Relaxed surfaces of Ca2WO5 (Pnma)

Miller indices refer to the conventional cell with roughly a = 7.0 Å, b = 5.4 Å, c = 10.4 Å. A slab's termination, or an adsorbate's site, needn't be the most stable one. Unless it was free, the lattice is the bulk crystal's, which may come from another functional.

A (101) slab (16 Ca, 40 O and 8 W atoms), relaxed in r2SCAN+rVV10 with the first 28 atoms held:
64
Lattice="5.3664 0 0 0 12.6347 0 0 0 26.2526" pbc="T T F"
W 4.025 7.619 10.948
O 4.025 2.099 11.09
O 1.342 4.229 11.108
Ca 4.025 4.322 11.51
Ca 1.342 10.672 11.557
W 4.025 0.22 11.681
Ca 1.342 2.023 11.664
O 0.013 8.617 11.667
O 2.67 8.617 11.667
O 4.025 11.011 11.793
O 4.025 6.373 12.475
Ca 1.342 6.934 12.617
O 0.013 0.517 12.875
O 2.67 0.517 12.875
O 2.696 3.459 13.378
O 5.353 3.459 13.378
Ca 4.025 9.677 13.636
O 1.342 10.238 13.778
O 1.342 5.6 14.46
Ca 4.025 1.953 14.589
W 1.342 3.757 14.571
O 2.696 7.994 14.585
O 5.353 7.994 14.585
Ca 4.025 5.939 14.695
Ca 1.342 12.288 14.743
O 4.025 12.382 15.145
O 1.342 1.877 15.162
W 1.342 8.992 15.304
O 2.759 12.364 7.642
O 5.29 12.364 7.642
O 1.342 6.31 8.038
Ca 4.025 6.005 8.236
O 2.77 4.06 8.695
O 5.279 4.06 8.695
W 1.342 12.529 8.7
Ca 4.025 1.843 8.786
O 1.342 1.691 9.014
Ca 4.025 10.908 9.049
O 4.025 8.411 9.2
O 1.342 10.488 9.216
Ca 1.342 8.232 9.274
W 1.342 4.902 9.364
O 2.698 6.341 10.21
O 5.352 6.341 10.21
O 2.687 12.512 10.274
O 5.363 12.512 10.274
O 0.004 4.099 15.979
O 2.679 4.099 15.979
O 0.015 10.269 16.043
O 2.668 10.269 16.043
W 4.025 11.709 16.888
O 4.025 6.123 17.037
Ca 4.025 8.379 16.978
O 1.342 8.2 17.053
O 4.025 2.285 17.239
Ca 1.342 5.703 17.203
Ca 1.342 2.133 17.467
W 4.025 4.082 17.552
O 0.087 12.551 17.558
O 2.596 12.551 17.558
Ca 1.342 10.606 18.017
O 4.025 10.301 18.214
O 0.076 4.247 18.611
O 2.607 4.247 18.611

A (101) slab (24 Ca, 60 O and 12 W atoms), relaxed in r2SCAN+rVV10 with the first 40 atoms held:
96
Lattice="5.3664 0 0 0 12.6347 0 0 0 32.1201" pbc="T T F"
O 4.025 6.373 12.475
Ca 1.342 6.934 12.617
O 0.013 0.517 12.875
O 2.67 0.517 12.875
O 2.696 3.459 13.378
O 5.353 3.459 13.378
Ca 4.025 9.677 13.636
O 1.342 10.238 13.778
O 1.342 5.6 14.46
Ca 4.025 1.953 14.589
W 1.342 3.757 14.571
O 2.696 7.994 14.585
O 5.353 7.994 14.585
Ca 4.025 5.939 14.695
Ca 1.342 12.288 14.743
O 4.025 12.382 15.145
O 1.342 1.877 15.162
W 1.342 8.992 15.304
O 0 3.976 16.06
O 2.683 3.976 16.06
O 0 10.293 16.06
O 2.683 10.293 16.06
W 4.025 11.595 16.816
O 4.025 6.075 16.958
O 1.342 8.205 16.975
Ca 1.342 2.013 17.425
Ca 4.025 8.299 17.377
W 4.025 4.196 17.549
Ca 1.342 5.999 17.531
O 0.013 12.593 17.535
O 2.67 12.593 17.535
O 4.025 2.352 17.66
O 4.025 10.349 18.342
Ca 1.342 10.91 18.484
O 0.013 4.494 18.743
O 2.67 4.494 18.743
O 2.696 7.435 19.245
O 5.353 7.435 19.245
Ca 4.025 1.018 19.503
O 1.342 1.579 19.646
O 2.768 12.352 7.641
O 5.282 12.352 7.641
O 1.342 6.301 7.985
Ca 4.025 5.997 8.165
O 2.76 3.999 8.502
O 5.29 3.999 8.502
Ca 4.025 1.82 8.635
W 1.342 12.44 8.696
Ca 4.025 10.807 9.023
O 1.342 1.603 9.064
O 4.025 8.296 9.119
O 1.342 10.443 9.141
W 1.342 4.829 9.212
Ca 1.342 8.173 9.305
O 2.716 6.212 10.163
O 5.333 6.212 10.163
O 0.011 12.369 10.309
O 2.673 12.369 10.309
O 4.025 1.978 10.929
O 1.342 4.122 10.925
W 4.025 7.498 10.904
Ca 1.342 1.887 11.445
Ca 4.025 4.209 11.517
O 0.036 8.559 11.498
O 2.647 8.559 11.498
Ca 1.342 10.722 11.515
W 4.025 0.158 11.703
O 4.025 10.94 11.904
O 1.342 9.647 20.216
W 1.342 7.795 20.417
Ca 1.342 3.743 20.603
Ca 4.025 9.865 20.605
O 2.719 12.028 20.623
O 5.331 12.028 20.623
Ca 4.025 6.065 20.675
W 1.342 0.455 21.216
O 4.025 3.831 21.195
O 1.342 5.975 21.191
O 2.694 8.218 21.811
O 5.356 8.218 21.811
O 0.033 1.74 21.957
O 2.65 1.74 21.957
Ca 4.025 12.414 22.815
W 4.025 3.123 22.909
O 4.025 10.144 22.979
O 1.342 12.291 23.001
O 4.025 6.349 23.056
Ca 1.342 9.78 23.097
W 4.025 8.147 23.424
Ca 1.342 6.132 23.485
O 0.077 3.953 23.618
O 2.606 3.953 23.618
Ca 1.342 1.955 23.955
O 4.025 1.651 24.135
O 0.084 8.235 24.479
O 2.599 8.235 24.479
